Relaxed surfaces of NdCu4P2 (R-3m)

Miller indices refer to the conventional cell with roughly a = 4.0 Å, c = 22.6 Å. A slab's termination, or an adsorbate's site, needn't be the most stable one. Unless it was free, the lattice is the bulk crystal's, which may come from another functional.

A (10-17) slab (16 Cu, 4 Nd and 8 P atoms), relaxed in RPBE with the first 14 atoms held:
28
Lattice="4.0776 0 0 -2.0388 11.1925 0 0 0 23.8601" pbc="T T F"
P 0 2.931 10.15
Nd 2.039 0.794 10.735
Cu 2.039 4.042 10.681
Cu 0 5.655 10.665
Cu 2.039 7.126 10.805
Cu 0 8.739 10.789
P 2.039 9.85 11.32
P 2.039 5.531 12.54
Nd 0 3.394 13.125
Cu 0 6.641 13.071
Cu 2.039 8.255 13.055
Cu 0 0.146 13.179
Cu 0 9.725 13.195
P 2.039 1.257 13.71
P 2.038 0.354 7.839
Cu 0 1.383 8.281
Cu 2.039 2.965 8.307
Cu 0 4.499 8.424
Nd 2.039 9.46 8.404
Cu 2.039 6.004 8.542
P 0 7.207 8.797
P 0 8.173 15.063
Cu 2.039 9.376 15.318
Cu 0 10.881 15.436
Nd 2.039 5.92 15.456
Cu 0 1.223 15.554
Cu 2.039 2.804 15.579
P 0 3.834 16.022

A (10-17) slab (16 Cu, 4 Nd and 8 P atoms), relaxed in RPBE with the first 15 atoms held:
28
Lattice="4.0776 0 0 -2.0388 11.1925 0 0 0 23.8601" pbc="T T F"
P 2.038 0.354 6.589
Cu 0 1.383 7.031
Cu 2.039 2.965 7.057
Cu 0 4.499 7.174
Nd 2.039 9.46 7.154
Cu 2.039 6.004 7.292
P 0 7.207 7.547
P 0 2.931 8.9
Cu 2.039 4.042 9.431
Cu 0 5.655 9.415
Nd 2.039 0.794 9.485
Cu 0 8.739 9.539
Cu 2.039 7.126 9.555
P 2.039 9.85 10.07
P 2.039 5.531 11.29
Cu 2.04 8.181 11.746
Nd 0 3.385 11.818
Cu 0 6.686 11.884
Cu 0.001 9.579 11.944
Cu 0 0.065 12.032
P 2.039 1.295 12.409
P -0.001 8.145 13.91
Cu 2.038 9.312 14.026
Cu -0.001 10.872 14.072
Nd 2.038 5.898 14.219
Cu -0.001 1.275 14.288
Cu 2.038 2.809 14.278
P -0.001 3.803 14.756

A (10-17) slab with H added as an adsorbate (32 Cu, 1 H, 8 Nd and 16 P atoms), relaxed in RPBE with the first 30 atoms held:
57
Lattice="8.1551 0 0 -2.0388 11.1925 0 0 0 23.8601" pbc="T T F"
P 2.038 0.354 6.589
P 6.116 0.354 6.589
Cu 0 1.383 7.031
Cu 4.077 1.383 7.031
Cu 2.039 2.965 7.057
Cu 6.116 2.965 7.057
Cu 0 4.499 7.174
Cu 4.078 4.499 7.174
Nd 2.039 9.46 7.154
Nd 6.116 9.46 7.154
Cu 2.039 6.004 7.292
Cu 6.116 6.004 7.292
P 0 7.207 7.547
P 4.077 7.207 7.547
P 0 2.931 8.9
P 4.078 2.931 8.9
Cu 2.039 4.042 9.431
Cu 6.116 4.042 9.431
Cu 0 5.655 9.415
Cu 4.078 5.655 9.415
Nd 2.039 0.794 9.485
Nd 6.116 0.794 9.485
Cu 0 8.739 9.539
Cu 4.078 8.739 9.539
Cu 2.039 7.126 9.555
Cu 6.116 7.126 9.555
P 2.039 9.85 10.07
P 6.116 9.85 10.07
P 2.039 5.531 11.29
P 6.116 5.531 11.29
Nd 0.007 3.36 11.812
Nd 4.081 3.395 11.827
Cu 4.052 6.796 11.847
Cu 1.816 8.254 11.803
Cu 6.202 8.253 11.775
Cu 4.107 0.183 11.857
Cu -0.021 6.573 11.857
Cu 3.977 9.517 11.917
Cu 8.061 0.101 12.016
Cu -0.036 9.895 12.115
P 2.045 1.228 12.409
P 6.075 1.282 12.523
P 0.086 8.107 13.73
P 4.155 8.238 13.938
Cu 6.301 9.336 14.096
Cu 2.058 9.423 14.116
Cu 4.272 10.75 14.08
Nd 2.069 5.901 14.208
Nd 6.128 5.95 14.197
Cu 4.242 1.183 14.298
Cu -0.009 1.312 14.35
Cu 2.102 2.766 14.277
Cu 6.136 2.899 14.288
Cu 0.057 11.084 14.368
P 0.052 3.83 14.736
P 4.097 3.861 14.748
H 1.644 10.921 15.09

A (10-17) slab with CH3 added as an adsorbate (1 C, 32 Cu, 3 H, 8 Nd and 16 P atoms), relaxed in RPBE with the first 30 atoms held:
60
Lattice="8.1551 0 0 -2.0388 11.1925 0 0 0 23.8601" pbc="T T F"
P 2.038 0.354 6.589
P 6.116 0.354 6.589
Cu 0 1.383 7.031
Cu 4.077 1.383 7.031
Cu 2.039 2.965 7.057
Cu 6.116 2.965 7.057
Cu 0 4.499 7.174
Cu 4.078 4.499 7.174
Nd 2.039 9.46 7.154
Nd 6.116 9.46 7.154
Cu 2.039 6.004 7.292
Cu 6.116 6.004 7.292
P 0 7.207 7.547
P 4.077 7.207 7.547
P 0 2.931 8.9
P 4.078 2.931 8.9
Cu 2.039 4.042 9.431
Cu 6.116 4.042 9.431
Cu 0 5.655 9.415
Cu 4.078 5.655 9.415
Nd 2.039 0.794 9.485
Nd 6.116 0.794 9.485
Cu 0 8.739 9.539
Cu 4.078 8.739 9.539
Cu 2.039 7.126 9.555
Cu 6.116 7.126 9.555
P 2.039 9.85 10.07
P 6.116 9.85 10.07
P 2.039 5.531 11.29
P 6.116 5.531 11.29
Cu 1.736 8.302 11.736
Cu 6.457 8.312 11.734
Nd 0.006 3.359 11.814
Nd 4.07 3.417 11.813
Cu 4.077 6.791 11.833
Cu 0.005 6.509 11.868
Cu 4.187 0.048 11.986
Cu 8.059 0.044 12.006
Cu 4.097 9.338 11.951
P 2.05 1.185 12.506
P 6.114 1.31 12.54
Cu 0.014 10.026 12.548
P -0.005 8.037 13.733
Cu 6.159 9.301 14.04
Cu 4.061 10.729 14.001
P 4.071 8.242 14.104
Cu 1.987 9.273 14.05
Cu -0.136 1.362 14.235
Cu 4.162 1.352 14.203
Nd 2.052 5.918 14.214
Nd 6.091 5.966 14.206
Cu 2.024 2.816 14.324
Cu 6.098 2.961 14.307
Cu 1.99 0.144 14.709
P 0 3.895 14.732
P 4.052 3.883 14.744
C -0.118 11.057 16.656
H 0.69 10.369 16.942
H -1.085 10.624 16.952
H 2.059 0.826 17.169

A (10-17) slab with CH3 added as an adsorbate (1 C, 32 Cu, 3 H, 8 Nd and 16 P atoms), relaxed in RPBE with the first 30 atoms held:
60
Lattice="8.1551 0 0 -2.0388 11.1925 0 0 0 23.8601" pbc="T T F"
P 2.038 0.354 6.589
P 6.116 0.354 6.589
Cu 0 1.383 7.031
Cu 4.077 1.383 7.031
Cu 2.039 2.965 7.057
Cu 6.116 2.965 7.057
Cu 0 4.499 7.174
Cu 4.078 4.499 7.174
Nd 2.039 9.46 7.154
Nd 6.116 9.46 7.154
Cu 2.039 6.004 7.292
Cu 6.116 6.004 7.292
P 0 7.207 7.547
P 4.077 7.207 7.547
P 0 2.931 8.9
P 4.078 2.931 8.9
Cu 2.039 4.042 9.431
Cu 6.116 4.042 9.431
Cu 0 5.655 9.415
Cu 4.078 5.655 9.415
Nd 2.039 0.794 9.485
Nd 6.116 0.794 9.485
Cu 0 8.739 9.539
Cu 4.078 8.739 9.539
Cu 2.039 7.126 9.555
Cu 6.116 7.126 9.555
P 2.039 9.85 10.07
P 6.116 9.85 10.07
P 2.039 5.531 11.29
P 6.116 5.531 11.29
Cu 6.446 8.279 11.717
Nd 0.001 3.339 11.837
Nd 4.062 3.413 11.807
Cu 4.077 6.799 11.835
Cu 1.821 8.283 11.751
Cu 0.017 6.518 11.87
Cu 4.154 9.374 11.937
Cu 4.2 0.062 11.968
Cu 8.083 0.097 12.02
P 2.071 1.199 12.445
Cu 0.029 9.984 12.421
P 6.134 1.3 12.564
P -0.042 8.053 13.744
Cu 6.106 9.284 13.981
Cu 3.975 10.72 14.011
P 4.006 8.242 14.072
Cu 1.908 9.307 14.081
Cu 4.084 1.299 14.207
Nd 2.024 5.919 14.211
Nd 6.068 5.956 14.203
Cu 1.986 2.814 14.275
Cu 6.038 2.954 14.29
Cu 1.786 0.088 14.541
Cu -0.238 1.354 14.477
P -0.041 3.891 14.736
P 4.008 3.872 14.744
C 0.867 0.21 16.34
H -0.079 0.736 16.577
H -1.31 10.365 16.675
H 1.643 0.698 16.946

A (10-17) slab (32 Cu, 8 Nd and 16 P atoms), relaxed in RPBE with the first 30 atoms held:
56
Lattice="8.1551 0 0 -2.0388 11.1925 0 0 0 23.8601" pbc="T T F"
P 2.038 0.354 6.589
P 6.116 0.354 6.589
Cu 0 1.383 7.031
Cu 4.077 1.383 7.031
Cu 2.039 2.965 7.057
Cu 6.116 2.965 7.057
Cu 0 4.499 7.174
Cu 4.078 4.499 7.174
Nd 2.039 9.46 7.154
Nd 6.116 9.46 7.154
Cu 2.039 6.004 7.292
Cu 6.116 6.004 7.292
P 0 7.207 7.547
P 4.077 7.207 7.547
P 0 2.931 8.9
P 4.078 2.931 8.9
Cu 2.039 4.042 9.431
Cu 6.116 4.042 9.431
Cu 0 5.655 9.415
Cu 4.078 5.655 9.415
Nd 2.039 0.794 9.485
Nd 6.116 0.794 9.485
Cu 0 8.739 9.539
Cu 4.078 8.739 9.539
Cu 2.039 7.126 9.555
Cu 6.116 7.126 9.555
P 2.039 9.85 10.07
P 6.116 9.85 10.07
P 2.039 5.531 11.29
P 6.116 5.531 11.29
Nd -0.001 3.38 11.814
Nd 4.077 3.387 11.814
Cu 2.021 8.18 11.751
Cu 6.146 8.181 11.751
Cu 0.003 6.665 11.883
Cu 4.081 6.705 11.88
Cu 0.006 9.611 11.945
Cu 4.083 9.554 11.938
Cu -0.006 0.066 12.037
Cu 4.088 0.066 12.035
P 2.042 1.297 12.395
P 6.118 1.297 12.418
P -0.005 8.136 13.883
P 4.072 8.159 13.925
Cu 2.023 9.315 14.03
Cu 6.122 9.316 14.031
Cu -0.006 10.9 14.081
Cu 4.072 10.854 14.065
Nd 2.04 5.895 14.22
Nd 6.115 5.901 14.22
Cu -0.017 1.27 14.296
Cu 4.085 1.27 14.292
Cu 2.035 2.796 14.274
Cu 6.112 2.818 14.274
P -0.001 3.802 14.748
P 4.072 3.803 14.747
